Relaxed structures: Fm-3m Ag(110) on Fm-3m Rb2SnCl6(110)

6 cells of Ag(110) on 1 of Rb2SnCl6(110), with [1-1-1] along [1-10]; the film is strained by +0.2% and +0.2% in the plane and +0.0% along its normal. The learned potential PET-MAD placed the film on the substrate, for up to three pairs of terminations. DFT then relaxed up to 6 Å on each side of the interface, with the rest of the substrate held and the rest of the film rigid, and the same atoms of each slab alone.

The interface (48 Ag, 36 Cl, 12 Rb and 6 Sn atoms), relaxed in r2SCAN+rVV10:
102
Lattice="7.087 0 0 0 10.0226 0 0 0 46.08" pbc="T T F"
Cl 1.761 5.017 6.66
Cl 5.324 5.009 6.667
Sn 3.54 5.011 8.29
Cl 3.537 2.56 8.364
Cl 3.547 7.46 8.368
Rb 7.086 2.684 8.504
Rb 0.001 7.34 8.512
Cl 1.848 5.013 10.102
Cl 5.234 5.009 10.102
Cl 1.707 10.02 10.15
Cl 5.377 0.004 10.152
Sn 0 0.001 11.909
Cl 0.003 2.447 11.921
Rb 3.545 2.523 11.898
Rb 3.543 7.499 11.898
Cl 7.081 7.579 11.92
Cl 1.728 0 13.631
Cl 5.359 0 13.631
Cl 1.816 5.011 13.719
Cl 5.271 5.011 13.719
Rb 0 2.506 15.447
Cl 3.543 2.568 15.447
Sn 3.543 5.011 15.447
Rb 0 7.517 15.447
Cl 3.543 7.455 15.447
Cl 1.816 5.011 17.175
Cl 5.271 5.011 17.175
Cl 1.728 0 17.263
Cl 5.359 0 17.263
Sn 0 0 18.991
Cl 0 2.443 18.991
Rb 3.543 2.506 18.991
Rb 3.543 7.517 18.991
Cl 0 7.579 18.991
Cl 1.728 0 20.718
Cl 5.359 0 20.718
Cl 1.816 5.011 20.806
Cl 5.271 5.011 20.806
Cl 3.547 2.547 22.483
Sn 3.541 5.009 22.522
Cl 3.536 7.461 22.544
Rb 0.006 2.397 22.622
Rb 0.012 7.576 22.564
Cl 1.79 4.983 24.246
Cl 5.284 4.993 24.25
Cl 5.525 9.859 24.645
Cl 1.735 9.985 24.882
Rb 3.581 2.445 25.744
Rb 3.597 7.386 25.93
Sn 7 0.068 26.714
Cl 6.774 2.607 26.712
Cl 6.619 6.747 27.524
Cl 3.021 4.767 27.794
Cl 4.197 10.008 27.753
Ag 0.736 4.971 29.332
Ag 5.567 3.2 29.397
Ag 3.179 1.553 29.533
Ag 5.577 8.197 29.462
Ag 0.848 9.909 29.471
Ag 3.195 6.616 29.556
Ag 0.823 2.432 30.784
Ag 3.186 4.034 30.843
Ag 5.58 0.721 30.867
Ag 5.567 5.705 30.881
Ag 0.838 7.425 30.874
Ag 3.2 9.043 30.887
Ag 3.188 1.55 32.328
Ag 5.556 3.225 32.27
Ag 0.844 4.904 32.261
Ag 3.208 6.555 32.333
Ag 5.562 8.25 32.305
Ag 0.835 9.936 32.304
Ag 5.561 0.731 33.737
Ag 0.82 2.407 33.737
Ag 3.196 4.064 33.736
Ag 5.57 5.727 33.75
Ag 0.837 7.411 33.755
Ag 3.197 9.086 33.756
Ag 3.196 1.563 35.183
Ag 5.558 3.233 35.183
Ag 0.834 4.904 35.183
Ag 3.196 6.574 35.183
Ag 5.558 8.245 35.183
Ag 0.834 9.915 35.183
Ag 5.561 0.73 36.603
Ag 0.837 2.401 36.603
Ag 3.199 4.071 36.603
Ag 5.561 5.742 36.603
Ag 0.837 7.412 36.603
Ag 3.199 9.082 36.603
Ag 3.197 1.565 38.103
Ag 5.56 3.235 38.103
Ag 0.835 4.906 38.103
Ag 3.197 6.576 38.103
Ag 5.56 8.246 38.103
Ag 0.835 9.917 38.103
Ag 5.559 0.73 39.419
Ag 0.834 2.4 39.419
Ag 3.196 4.071 39.419
Ag 5.559 5.741 39.419
Ag 0.834 7.412 39.419
Ag 3.196 9.082 39.419

The slab of Fm-3m Rb2SnCl6(110) alone (36 Cl, 12 Rb and 6 Sn atoms), relaxed in r2SCAN+rVV10:
54
Lattice="7.087 0 0 0 10.0226 0 0 0 34.56" pbc="T T F"
Cl 1.761 5.017 6.721
Cl 5.324 5.009 6.728
Cl 3.537 2.56 8.425
Sn 3.54 5.011 8.351
Cl 3.547 7.46 8.429
Rb 7.086 2.684 8.565
Rb 0.001 7.34 8.573
Cl 5.377 0.004 10.213
Cl 1.848 5.013 10.163
Cl 5.234 5.009 10.163
Cl 1.707 10.02 10.211
Sn 0 0.001 11.97
Cl 0.003 2.447 11.982
Rb 3.545 2.523 11.959
Rb 3.543 7.499 11.959
Cl 7.081 7.579 11.981
Cl 1.728 0 13.692
Cl 5.359 0 13.692
Cl 1.816 5.011 13.78
Cl 5.271 5.011 13.78
Rb 0 2.506 15.508
Cl 3.543 2.568 15.508
Sn 3.543 5.011 15.508
Rb 0 7.517 15.508
Cl 3.543 7.455 15.508
Cl 1.816 5.011 17.236
Cl 5.271 5.011 17.236
Cl 1.728 0 17.324
Cl 5.359 0 17.324
Sn 0 0 19.052
Cl 0 2.443 19.052
Rb 3.543 2.506 19.052
Rb 3.543 7.517 19.052
Cl 0 7.579 19.052
Cl 1.728 0 20.779
Cl 5.359 0 20.779
Cl 1.816 5.011 20.867
Cl 5.271 5.011 20.867
Rb 0.001 2.486 22.607
Cl 3.541 2.568 22.576
Sn 3.544 5.01 22.593
Rb 0 7.535 22.608
Cl 3.546 7.453 22.578
Cl 1.831 5.011 24.344
Cl 5.256 5.007 24.344
Cl 5.392 0.003 24.386
Cl 1.696 10.02 24.387
Rb 3.543 2.318 25.984
Rb 3.544 7.705 25.985
Cl 0.006 2.449 26.112
Cl 7.083 7.572 26.11
Sn 0 -0.001 26.204
Cl 5.298 0.002 27.826
Cl 1.788 10.017 27.827

The strained slab of Fm-3m Ag(110) alone (48 Ag atoms), relaxed in r2SCAN+rVV10:
48
Lattice="7.087 0 0 0 10.0226 0 0 0 23.04" pbc="T T F"
Ag 3.201 1.562 6.56
Ag 5.561 3.236 6.561
Ag 0.835 4.907 6.562
Ag 3.197 6.576 6.562
Ag 5.562 8.245 6.563
Ag 0.839 9.913 6.56
Ag 5.564 0.728 7.878
Ag 0.838 2.398 7.875
Ag 3.199 4.068 7.878
Ag 5.561 5.74 7.88
Ag 0.837 7.409 7.882
Ag 3.2 9.08 7.88
Ag 3.199 1.562 9.379
Ag 5.564 3.233 9.38
Ag 0.838 4.901 9.382
Ag 3.2 6.573 9.382
Ag 5.56 8.246 9.384
Ag 0.836 9.915 9.381
Ag 5.56 0.728 10.797
Ag 0.837 2.397 10.796
Ag 3.2 4.067 10.797
Ag 5.562 5.738 10.797
Ag 0.836 7.407 10.797
Ag 3.197 9.079 10.797
Ag 3.199 1.561 12.244
Ag 5.561 3.231 12.244
Ag 0.836 4.902 12.244
Ag 3.199 6.572 12.244
Ag 5.561 8.242 12.244
Ag 0.836 9.913 12.244
Ag 5.564 0.728 13.665
Ag 0.84 2.399 13.665
Ag 3.202 4.069 13.665
Ag 5.564 5.74 13.665
Ag 0.84 7.41 13.665
Ag 3.202 9.08 13.665
Ag 3.2 1.563 15.164
Ag 5.563 3.233 15.164
Ag 0.838 4.904 15.164
Ag 3.2 6.574 15.164
Ag 5.563 8.244 15.164
Ag 0.838 9.915 15.164
Ag 5.562 0.728 16.48
Ag 0.837 2.398 16.48
Ag 3.199 4.069 16.48
Ag 5.562 5.739 16.48
Ag 0.837 7.409 16.48
Ag 3.199 9.08 16.48
